Relaxed surfaces of NiSe2 (Pnnm)

Miller indices refer to the conventional cell with roughly a = 4.9 Å, b = 6.0 Å, c = 3.6 Å. A slab's termination, or an adsorbate's site, needn't be the most stable one. Unless it was free, the lattice is the bulk crystal's, which may come from another functional.

A (210) slab (20 Ni and 40 Se atoms), relaxed in r2SCAN+rVV10 with the first 22 atoms held:
60
Lattice="7.4431 0 0 0 12.9522 0 0 0 25.3802" pbc="T T F"
Se 3.684 5.516 10.935
Se 7.405 5.516 10.935
Se 1.899 10.534 11.536
Se 5.62 10.534 11.536
Ni 1.816 0.064 11.559
Ni 5.537 0.064 11.559
Se 1.899 2.545 11.582
Se 5.62 2.545 11.582
Se 3.684 7.564 12.184
Se 7.405 7.564 12.184
Ni 0.045 3.773 12.701
Ni 3.766 3.773 12.701
Se 3.684 12.935 13.219
Se 7.405 12.935 13.219
Se 1.899 5.002 13.821
Se 5.62 5.002 13.821
Ni 1.816 7.483 13.844
Ni 5.537 7.483 13.844
Se 1.899 9.965 13.866
Se 5.62 9.965 13.866
Se 3.684 2.031 14.468
Se 7.405 2.031 14.468
Se 1.871 0.891 7.271
Se 5.593 0.891 7.271
Se 3.702 6.078 7.959
Se 7.423 6.078 7.959
Ni 0.009 2.011 8.322
Ni 3.73 2.011 8.322
Se 3.716 10.675 8.556
Se 7.438 10.675 8.556
Ni 1.851 12.108 8.992
Ni 5.573 12.108 8.992
Se 1.869 3.268 9.155
Se 5.591 3.268 9.155
Se 1.819 8.142 9.266
Se 5.541 8.142 9.266
Ni 1.834 5.754 9.442
Ni 5.556 5.754 9.442
Se 0.009 0.311 9.932
Se 3.731 0.311 9.932
Ni 3.716 9.234 10.459
Ni 7.438 9.234 10.459
Ni 0.074 11.142 14.854
Ni 3.795 11.142 14.854
Se 3.71 7.454 15.492
Se 7.431 7.454 15.492
Ni 1.772 1.801 16.028
Ni 5.494 1.801 16.028
Se 1.848 4.402 16.272
Se 5.569 4.402 16.272
Se 2.436 12.368 16.401
Se 6.158 12.368 16.401
Se 0.119 9.564 16.587
Se 3.841 9.564 16.587
Ni 0.006 5.614 17.083
Ni 3.728 5.614 17.083
Se 3.575 1.244 17.516
Se 7.297 1.244 17.516
Se 1.867 6.039 18.462
Se 5.589 6.039 18.462

A (320) slab (32 Ni and 64 Se atoms), relaxed in r2SCAN+rVV10 with the first 36 atoms held:
96
Lattice="7.4431 0 0 0 20.4994 0 0 0 25.5667" pbc="T T F"
Ni 0.045 17.64 10.853
Ni 3.766 17.64 10.853
Se 1.899 3.423 11.32
Se 5.62 3.423 11.32
Se 3.684 8.477 11.359
Se 7.405 8.477 11.359
Ni 1.816 0.954 11.574
Ni 5.537 0.954 11.574
Se 3.684 13.931 11.79
Se 7.405 13.931 11.79
Se 1.899 18.985 11.828
Se 5.62 18.985 11.828
Ni 0.045 4.768 12.296
Ni 3.766 4.768 12.296
Se 1.899 11.051 12.764
Se 5.62 11.051 12.764
Se 3.684 16.105 12.803
Se 7.405 16.105 12.803
Ni 1.816 8.582 13.018
Ni 5.537 8.582 13.018
Se 3.684 1.059 13.233
Se 7.405 1.059 13.233
Se 1.899 6.114 13.272
Se 5.62 6.114 13.272
Ni 0.045 12.396 13.74
Ni 3.766 12.396 13.74
Se 3.684 3.234 14.246
Se 7.405 3.234 14.246
Se 1.899 18.679 14.207
Se 5.62 18.679 14.207
Ni 1.816 16.21 14.461
Ni 5.537 16.21 14.461
Se 3.684 8.687 14.677
Se 7.405 8.687 14.677
Se 1.899 13.742 14.715
Se 5.62 13.742 14.715
Se 1.841 1.104 7.032
Se 5.563 1.104 7.032
Se 1.818 16.983 7.488
Se 5.539 16.983 7.488
Se 3.681 11.401 7.644
Se 7.402 11.401 7.644
Ni 1.837 19.337 7.668
Ni 5.558 19.337 7.668
Ni 3.704 2.272 8.117
Ni 7.426 2.272 8.117
Se 1.866 8.548 8.407
Se 5.587 8.548 8.407
Se 3.669 13.572 8.459
Se 7.39 13.572 8.459
Se 1.843 3.807 8.835
Se 5.564 3.807 8.835
Ni 1.841 6.306 9.043
Ni 5.563 6.306 9.043
Se 3.694 19.241 8.993
Se 7.416 19.241 8.993
Ni 0.009 9.882 9.472
Ni 3.731 9.882 9.472
Se 1.896 16.34 9.775
Se 5.618 16.34 9.775
Se 3.681 0.919 10.041
Se 7.402 0.919 10.041
Ni 1.804 13.766 10.1
Ni 5.526 13.766 10.1
Se 3.696 6.259 10.373
Se 7.417 6.259 10.373
Se 1.852 11.264 10.378
Se 5.573 11.264 10.378
Ni 0.03 20.062 15.106
Ni 3.751 20.062 15.106
Se 1.847 5.814 15.64
Se 5.568 5.814 15.64
Se 3.69 10.936 15.758
Se 7.412 10.936 15.758
Ni 1.828 3.284 15.851
Ni 5.55 3.284 15.851
Se 3.68 16.358 16.115
Se 7.402 16.358 16.115
Se 1.882 0.818 16.178
Se 5.603 0.818 16.178
Ni 0.064 13.327 16.28
Ni 3.786 13.327 16.28
Ni 3.714 7.161 16.52
Ni 7.435 7.161 16.52
Se 3.704 18.544 16.948
Se 7.426 18.544 16.948
Ni 1.835 10.671 17.143
Ni 5.557 10.671 17.143
Se 3.681 3.431 17.504
Se 7.403 3.431 17.504
Se 1.836 8.4 17.632
Se 5.558 8.4 17.632
Se 1.91 12.982 17.729
Se 5.632 12.982 17.729
Se 3.67 5.596 18.333
Se 7.392 5.596 18.333

A (021) slab (12 Ni and 24 Se atoms, net moment 2.1 μB), relaxed in r2SCAN+rVV10 with the first 14 atoms held:
36
Lattice="4.9434 0 0 0 9.5515 0 0 0 27.474" pbc="T T F"
Ni 0 7.468 11.155
Se 3.975 3.2 11.655
Se 1.504 5.579 11.765
Ni 2.472 1.312 12.265
Se 3.44 6.467 12.868
Se 0.968 8.964 12.883
Ni 0 4.568 13.487
Se 3.975 0.3 13.987
Se 1.504 2.679 14.097
Ni 2.472 7.963 14.597
Se 3.44 3.567 15.201
Se 0.968 6.064 15.216
Ni 0 1.667 15.819
Se 3.975 6.952 16.319
Se 1.867 1.308 7.133
Se 3.503 9.043 7.104
Se 3.513 2.747 8.105
Ni 2.505 7.236 8.067
Se 1.215 5.332 8.159
Ni 4.94 0.839 8.848
Se 4.11 6.049 9.255
Se 1.363 8.502 9.507
Ni 2.531 4.19 9.899
Se 0.983 2.336 10.535
Se 3.408 9.399 10.583
Se 1.595 9.317 16.397
Ni 2.278 4.968 16.942
Se 3.666 0.698 17.473
Se 0.845 3.123 17.631
Ni 0.254 8.456 18.215
Ni 3.632 6.342 18.653
Ni 2.485 2.016 18.838
Se 3.758 3.959 18.823
Se 1.263 6.293 18.797
Se 1.724 0.097 19.858
Se 3.664 8.152 20.059

A (320) slab (32 Ni and 64 Se atoms), relaxed in r2SCAN+rVV10 with the first 36 atoms held:
96
Lattice="7.4431 0 0 0 20.4994 0 0 0 25.0601" pbc="T T F"
Se 1.899 1.039 10.345
Se 5.62 1.039 10.345
Se 3.684 6.093 10.384
Se 7.405 6.093 10.384
Ni 1.816 19.07 10.599
Ni 5.537 19.07 10.599
Se 3.684 11.547 10.814
Se 7.405 11.547 10.814
Se 1.899 16.601 10.853
Se 5.62 16.601 10.853
Ni 0.045 2.384 11.32
Ni 3.766 2.384 11.32
Se 1.899 8.667 11.788
Se 5.62 8.667 11.788
Se 3.684 13.721 11.827
Se 7.405 13.721 11.827
Ni 1.816 6.198 12.042
Ni 5.537 6.198 12.042
Se 1.899 3.73 12.296
Se 5.62 3.73 12.296
Se 3.684 19.175 12.257
Se 7.405 19.175 12.257
Ni 0.045 10.012 12.764
Ni 3.766 10.012 12.764
Se 1.899 16.294 13.232
Se 5.62 16.294 13.232
Se 3.684 0.849 13.27
Se 7.405 0.849 13.27
Ni 1.816 13.826 13.486
Ni 5.537 13.826 13.486
Se 3.684 6.303 13.701
Se 7.405 6.303 13.701
Se 1.899 11.357 13.74
Se 5.62 11.357 13.74
Ni 0.045 17.64 14.207
Ni 3.766 17.64 14.207
Se 1.904 1.847 7.332
Se 5.626 1.847 7.332
Se 1.872 6.514 7.418
Se 5.593 6.514 7.418
Se 3.673 11.798 7.802
Se 7.395 11.798 7.802
Ni 1.847 4.177 7.88
Ni 5.569 4.177 7.88
Se 3.717 16.735 8.118
Se 7.438 16.735 8.118
Ni 0.011 7.569 8.565
Ni 3.733 7.569 8.565
Ni 0.06 1.47 8.777
Ni 3.781 1.47 8.777
Se 1.911 14.026 8.872
Se 5.633 14.026 8.872
Se 3.682 18.928 8.947
Se 7.404 18.928 8.947
Se 3.699 3.871 9.289
Se 7.421 3.871 9.289
Se 1.851 9.016 9.336
Se 5.573 9.016 9.336
Ni 1.82 11.638 9.3
Ni 5.542 11.638 9.3
Ni 0.044 15.25 9.973
Ni 3.766 15.25 9.973
Se 1.794 3.499 14.686
Se 5.516 3.499 14.686
Se 3.675 8.517 14.666
Se 7.396 8.517 14.666
Ni 1.8 0.975 14.966
Ni 5.522 0.975 14.966
Se 3.681 13.879 15.018
Se 7.402 13.879 15.018
Se 1.896 18.938 15.285
Se 5.618 18.938 15.285
Ni 3.713 4.781 15.504
Ni 7.435 4.781 15.504
Se 3.69 16.05 16.07
Se 7.412 16.05 16.07
Ni 1.75 8.514 16.246
Ni 5.471 8.514 16.246
Se 1.814 11.044 16.221
Se 5.535 11.044 16.221
Se 3.687 1.159 16.594
Se 7.408 1.159 16.594
Se 2.373 6.188 16.895
Se 6.094 6.188 16.895
Ni 3.701 12.537 16.943
Ni 7.422 12.537 16.943
Se 0.055 3.361 17.357
Se 3.776 3.361 17.357
Ni 1.834 15.954 17.394
Ni 5.556 15.954 17.394
Se 1.806 18.302 17.578
Se 5.528 18.302 17.578
Se 3.525 8.113 17.806
Se 7.247 8.113 17.806
Se 1.847 13.684 18.032
Se 5.569 13.684 18.032

A (320) slab (32 Ni and 64 Se atoms), relaxed in r2SCAN+rVV10:
96
Lattice="7.4431 0 0 0 20.4994 0 0 0 25.5278" pbc="T T F"
Se 5.234 2.124 7.102
Se 1.807 6.382 7.541
Se 5.534 6.475 7.511
Se 3.502 11.916 7.693
Se 7.229 11.918 7.694
Se 1.797 1.712 7.828
Ni 5.499 4.181 7.997
Ni 1.762 4.096 8.141
Se 3.749 16.662 8.127
Se 7.429 16.675 8.135
Ni 3.661 7.529 8.621
Ni 7.389 7.535 8.623
Se 2.352 13.841 8.598
Se 6.064 13.839 8.604
Ni 3.885 1.52 8.822
Se 3.645 18.861 8.934
Se 7.318 18.863 8.928
Se 1.773 8.999 9.302
Se 5.5 8.995 9.293
Ni 1.719 11.519 9.259
Ni 5.445 11.52 9.256
Se 7.29 3.978 9.441
Se 3.685 3.933 9.453
Ni 3.699 15.248 9.981
Ni 7.401 15.256 9.981
Se 1.849 0.995 10.169
Se 5.529 0.971 10.329
Se 7.352 6.153 10.537
Ni 1.729 19.02 10.542
Se 3.644 6.196 10.563
Ni 5.447 19.022 10.607
Se 3.642 11.506 10.844
Se 7.363 11.51 10.842
Se 1.759 16.522 10.806
Se 5.478 16.53 10.846
Ni 7.378 2.397 11.321
Ni 3.755 2.363 11.42
Se 1.843 8.699 11.762
Se 5.584 8.702 11.757
Se 3.696 13.728 11.773
Se 7.415 13.732 11.766
Ni 1.782 6.214 12.103
Ni 5.501 6.233 12.115
Se 3.601 19.153 12.249
Se 7.327 19.182 12.216
Se 1.826 3.724 12.274
Se 5.543 3.751 12.312
Ni 0.01 10.021 12.762
Ni 3.731 10.003 12.756
Se 1.822 16.273 13.206
Se 5.548 16.3 13.244
Se 3.606 0.842 13.302
Se 7.322 0.87 13.269
Ni 1.78 13.791 13.403
Ni 5.504 13.81 13.415
Se 7.418 6.295 13.744
Se 3.693 6.292 13.752
Se 1.862 11.322 13.761
Se 5.565 11.325 13.756
Ni 0.034 17.661 14.097
Ni 3.657 17.626 14.197
Se 1.756 3.494 14.671
Se 5.48 3.502 14.712
Se 3.641 8.514 14.675
Se 7.364 8.517 14.674
Ni 1.725 1.002 14.911
Ni 5.45 1.003 14.976
Se 7.366 13.828 14.954
Se 3.631 13.87 14.981
Se 1.807 19.053 15.188
Se 5.571 19.029 15.348
Ni 3.679 4.768 15.537
Ni 7.42 4.775 15.536
Se 3.568 16.046 16.077
Se 7.407 16.091 16.065
Se 1.778 11.029 16.225
Se 5.495 11.025 16.216
Ni 1.723 8.504 16.261
Ni 5.441 8.505 16.259
Se 3.596 1.161 16.589
Se 7.367 1.162 16.584
Ni 0.163 18.503 16.696
Se 2.343 6.184 16.914
Se 6.074 6.183 16.92
Ni 3.668 12.489 16.895
Ni 7.383 12.495 16.897
Se 3.707 3.349 17.382
Se 0.028 3.361 17.39
Ni 5.484 15.928 17.377
Ni 1.777 15.843 17.521
Se 5.518 18.313 17.689
Se 3.508 8.106 17.823
Se 7.224 8.107 17.825
Se 1.813 13.549 18.007
Se 5.529 13.642 17.977
Se 1.511 17.9 18.416

A (110) slab (12 Ni and 24 Se atoms, net moment 1 μB), relaxed in r2SCAN+rVV10 with the first 14 atoms held:
36
Lattice="7.4431 0 0 0 7.7632 0 0 0 25.4148" pbc="T T F"
Se 3.684 2.825 10.802
Se 7.405 2.825 10.802
Se 3.684 5.15 11.393
Se 7.405 5.15 11.393
Se 1.899 0.177 12.294
Se 5.62 0.177 12.294
Ni 0.045 1.68 13.003
Ni 3.766 1.68 13.003
Ni 1.816 5.562 13.003
Ni 5.537 5.562 13.003
Se 1.899 3.183 13.712
Se 5.62 3.183 13.712
Se 3.684 5.973 14.613
Se 7.405 5.973 14.613
Se 3.675 7.487 7.289
Se 7.317 2.642 7.641
Se 3.671 2.039 7.662
Se 6.079 4.641 8.145
Se 2.021 4.981 8.443
Ni 1.805 2.637 9.213
Ni 5.516 2.426 9.257
Ni 0.111 6.155 9.309
Ni 3.64 6.409 9.379
Se 5.567 7.701 9.822
Se 1.766 0.125 9.88
Se 7.404 0.542 15.102
Se 3.711 0.551 15.308
Se 1.865 3.284 16.236
Se 5.581 3.296 16.245
Ni 1.738 0.753 16.646
Ni 5.685 0.729 16.701
Ni 0.022 4.918 16.705
Ni 3.743 4.903 16.661
Se 1.893 6.232 17.522
Se 5.577 6.23 17.554
Se 0.004 1.035 18.223

A (001) slab (8 Ni and 16 Se atoms), relaxed in r2SCAN+rVV10:
24
Lattice="4.9434 0 0 0 5.9859 0 0 0 27.0816" pbc="T T F"
Se 0.87 2.133 7.062
Se 4.073 3.853 7.062
Ni 0 0 7.499
Ni 2.472 2.993 8.822
Se 3.406 0.764 8.945
Se 1.537 5.222 8.945
Se 0.978 2.282 10.716
Se 3.965 3.704 10.716
Ni 0 0 10.764
Se 3.441 0.707 12.647
Ni 2.472 2.993 12.569
Se 1.503 5.279 12.647
Se 0.969 2.286 14.432
Se 3.974 3.7 14.432
Ni 0 0 14.51
Ni 2.472 2.993 16.315
Se 3.45 0.711 16.363
Se 1.494 5.275 16.363
Se 0.935 2.229 18.134
Se 4.009 3.757 18.134
Ni 0 0 18.257
Ni 2.472 2.993 19.58
Se 3.342 0.86 20.017
Se 1.601 5.126 20.017

A (101) slab (24 Ni and 48 Se atoms), relaxed in r2SCAN+rVV10 with the first 24 atoms held:
72
Lattice="5.9859 0 0 0 12.3753 0 0 0 30.0712" pbc="T T F"
Se 3.701 3.516 12.936
Se 3.701 9.704 12.936
Se 5.278 0.468 12.997
Se 5.278 6.656 12.997
Ni 2.993 5.833 13.513
Ni 2.993 12.02 13.513
Ni 0 2.793 13.585
Ni 0 8.98 13.585
Se 2.285 1.969 14.101
Se 2.285 8.157 14.101
Se 0.708 5.109 14.162
Se 0.708 11.297 14.162
Se 3.701 5.755 15.91
Se 3.701 11.942 15.91
Se 5.278 2.707 15.97
Se 5.278 8.894 15.97
Ni 2.993 1.883 16.486
Ni 2.993 8.071 16.486
Ni 0 5.031 16.558
Ni 0 11.219 16.558
Se 0.708 1.16 17.135
Se 2.285 4.208 17.074
Se 0.708 7.347 17.135
Se 2.285 10.395 17.074
Se 5.254 2.193 7.018
Se 3.738 5.29 6.988
Se 5.254 8.381 7.018
Se 3.738 11.478 6.988
Ni 3.1 1.344 7.742
Ni 3.1 7.532 7.742
Ni 5.901 4.442 7.772
Ni 5.901 10.629 7.772
Se 0.734 0.646 8.129
Se 2.271 3.698 8.054
Se 0.734 6.833 8.129
Se 2.271 9.885 8.054
Se 3.726 1.297 10.017
Se 3.726 7.485 10.017
Se 5.265 4.428 10.056
Se 5.265 10.615 10.056
Ni 2.979 3.6 10.508
Ni 2.979 9.788 10.508
Ni 0.027 0.555 10.597
Ni 0.027 6.742 10.597
Se 2.286 5.918 11.124
Se 2.286 12.106 11.124
Se 0.71 2.87 11.188
Se 0.71 9.057 11.188
Se 3.703 1.806 18.883
Se 5.279 4.946 18.947
Se 3.703 7.994 18.883
Se 5.279 11.133 18.947
Ni 3.02 4.121 19.474
Ni 3.02 10.309 19.474
Ni 5.972 1.076 19.564
Ni 5.972 7.263 19.564
Se 2.272 0.248 20.015
Se 2.272 6.436 20.015
Se 0.733 3.379 20.054
Se 0.733 9.566 20.054
Se 3.727 4.03 21.942
Se 3.727 10.218 21.942
Se 5.264 0.978 22.018
Se 5.264 7.166 22.018
Ni 2.908 0.234 22.299
Ni 0.107 3.332 22.329
Ni 2.908 6.422 22.299
Ni 0.107 9.52 22.329
Se 2.261 2.483 23.053
Se 0.745 5.574 23.083
Se 2.261 8.67 23.053
Se 0.745 11.761 23.083
